Relaxed structures: R-3m RbSmSe2(0001) on P63/mmc WSe2(0001)

4 cells of RbSmSe2(0001) on 7 of WSe2(0001), with [11-20] along [5-4-10]; the film is strained by +1.8% and +1.8% in the plane and −1.1% along its normal. The learned potential PET-MAD placed the film on the substrate, for up to three pairs of terminations. DFT then relaxed up to 6 Å on each side of the interface, with the rest of the substrate held and the rest of the film rigid, and the same atoms of each slab alone.

The interface (12 Rb, 80 Se, 12 Sm and 28 W atoms), relaxed in r2SCAN+rVV10:
132
Lattice="-1.6497 8.5719 0 -6.5986 -5.7146 0 0 0 64" pbc="T T F"
Se -6.592 -1.912 7.637
Se -3.293 -1.912 7.637
Se -4.942 0.946 7.637
Se -1.643 0.946 7.637
Se -6.592 3.803 7.637
Se -3.293 3.803 7.637
Se -1.643 6.66 7.637
W -6.595 -3.817 9.3
W -4.945 -0.959 9.3
W -1.646 -0.959 9.3
W -6.595 1.898 9.3
W -3.296 1.898 9.3
W -4.945 4.755 9.3
W -1.646 4.755 9.3
Se -6.595 -1.912 10.961
Se -3.296 -1.912 10.961
Se -4.945 0.945 10.961
Se -1.646 0.945 10.961
Se -6.595 3.803 10.961
Se -3.296 3.803 10.961
Se -1.646 6.66 10.961
Se -6.599 -3.81 14.277
Se -4.949 -0.952 14.277
Se -1.65 -0.952 14.277
Se -6.599 1.905 14.277
Se -3.299 1.905 14.277
Se -4.949 4.762 14.277
Se -1.65 4.762 14.277
W -6.599 -1.905 15.943
W -3.299 -1.905 15.943
W -4.949 0.952 15.943
W -1.65 0.952 15.943
W -6.599 3.81 15.943
W -3.299 3.81 15.943
W -1.65 6.667 15.943
Se -6.599 -3.81 17.609
Se -4.949 -0.952 17.609
Se -1.65 -0.952 17.609
Se -6.599 1.905 17.609
Se -3.299 1.905 17.609
Se -4.949 4.762 17.609
Se -1.65 4.762 17.609
Se -6.599 -1.905 20.819
Se -3.299 -1.905 20.819
Se -4.949 0.952 20.819
Se -1.65 0.952 20.819
Se -6.599 3.81 20.819
Se -3.299 3.81 20.819
Se -1.65 6.667 20.819
W -6.599 -3.81 22.485
W -4.949 -0.952 22.485
W -1.65 -0.952 22.485
W -6.599 1.905 22.485
W -3.299 1.905 22.485
W -4.949 4.762 22.485
W -1.65 4.762 22.485
Se -6.599 -1.905 24.151
Se -3.299 -1.905 24.151
Se -4.949 0.952 24.151
Se -1.65 0.952 24.151
Se -6.599 3.81 24.151
Se -3.299 3.81 24.151
Se -1.65 6.667 24.151
Se -6.572 -3.794 27.393
Se -4.926 -0.936 27.4
Se -1.625 -0.942 27.398
Se -6.579 1.923 27.397
Se -3.27 1.922 27.397
Se -4.924 4.779 27.403
Se -1.626 4.779 27.395
W -6.583 -1.894 29.064
W -3.273 -1.888 29.069
W -4.928 0.974 29.059
W -1.615 0.962 29.063
W -6.579 3.825 29.067
W -3.268 3.828 29.067
W -1.627 6.676 29.07
Se -6.574 -3.794 30.735
Se -4.938 -0.927 30.716
Se -1.62 -0.935 30.737
Se -6.578 1.922 30.732
Se -3.261 1.914 30.716
Se -4.924 4.774 30.732
Se -1.624 4.776 30.742
Rb -3.672 -1.791 33.807
Rb -4.615 2.529 33.821
Se -2.905 0.613 35.841
Se -6.183 -2.249 35.864
Se -7.037 2.036 35.876
Se -3.723 4.886 35.86
Sm -5.4 0.123 37.407
Sm -2.045 2.989 37.367
Sm -6.226 4.411 37.416
Sm -2.88 7.278 37.379
Se -3.717 -1.774 38.959
Se -0.445 1.077 38.962
Se -4.537 2.508 38.953
Se -1.268 5.361 38.958
Rb -6.204 -2.255 41.289
Rb -2.905 0.602 41.289
Rb -7.029 2.031 41.289
Rb -3.73 4.888 41.289
Se -5.38 0.125 43.636
Se -2.081 2.983 43.636
Se -6.205 4.411 43.636
Se -2.906 7.269 43.636
Sm -3.728 -1.778 45.2
Sm -0.429 1.079 45.2
Sm -4.553 2.508 45.2
Sm -1.254 5.365 45.2
Se -6.203 -2.257 46.764
Se -2.903 0.601 46.764
Se -7.028 2.029 46.764
Se -3.728 4.887 46.764
Rb -5.379 0.126 49.11
Rb -2.08 2.983 49.11
Rb -6.204 4.412 49.11
Rb -2.905 7.269 49.11
Se -3.731 -1.779 51.457
Se -0.431 1.078 51.457
Se -4.556 2.507 51.457
Se -1.256 5.364 51.457
Sm -2.875 0.605 52.94
Sm -3.7 4.891 52.94
Sm -6.234 -2.264 52.981
Sm -7.058 2.022 52.981
Se -2.077 2.98 54.441
Se -2.902 7.266 54.441
Se -5.376 0.124 54.459
Se -6.2 4.41 54.459
Rb -3.713 -1.78 56.506
Rb -4.537 2.506 56.506

The strained slab of R-3m RbSmSe2(0001) alone (12 Rb, 24 Se and 12 Sm atoms), relaxed in r2SCAN+rVV10:
48
Lattice="-1.6497 8.5719 0 -6.5986 -5.7146 0 0 0 35.84" pbc="T T F"
Rb -3.75 -1.784 6.567
Rb -4.576 2.503 6.567
Se -6.197 -2.251 8.586
Se -2.906 0.603 8.555
Se -7.022 2.034 8.586
Se -3.73 4.889 8.556
Sm -5.402 0.122 10.146
Sm -2.048 2.989 10.101
Sm -6.227 4.408 10.146
Sm -2.873 7.275 10.101
Se -3.708 -1.775 11.675
Se -0.447 1.074 11.674
Se -4.533 2.511 11.675
Se -1.272 5.36 11.674
Rb -6.199 -2.253 14.01
Rb -2.9 0.604 14.01
Rb -7.024 2.033 14.01
Rb -3.725 4.89 14.01
Se -5.376 0.128 16.357
Se -2.076 2.985 16.357
Se -6.201 4.414 16.357
Se -2.901 7.271 16.357
Sm -3.724 -1.776 17.921
Sm -0.424 1.081 17.921
Sm -4.549 2.51 17.921
Sm -1.249 5.367 17.921
Se -6.198 -2.254 19.486
Se -2.899 0.603 19.486
Se -7.023 2.032 19.486
Se -3.723 4.889 19.486
Rb -5.375 0.128 21.831
Rb -2.075 2.985 21.831
Rb -6.199 4.414 21.831
Rb -2.9 7.271 21.831
Se -3.726 -1.777 24.178
Se -0.427 1.08 24.178
Se -4.551 2.509 24.178
Se -1.252 5.366 24.178
Sm -6.229 -2.262 25.703
Sm -2.87 0.607 25.662
Sm -7.054 2.024 25.703
Sm -3.695 4.893 25.662
Se -5.371 0.126 27.18
Se -2.073 2.982 27.163
Se -6.196 4.412 27.18
Se -2.897 7.268 27.163
Rb -3.708 -1.778 29.227
Rb -4.533 2.508 29.227
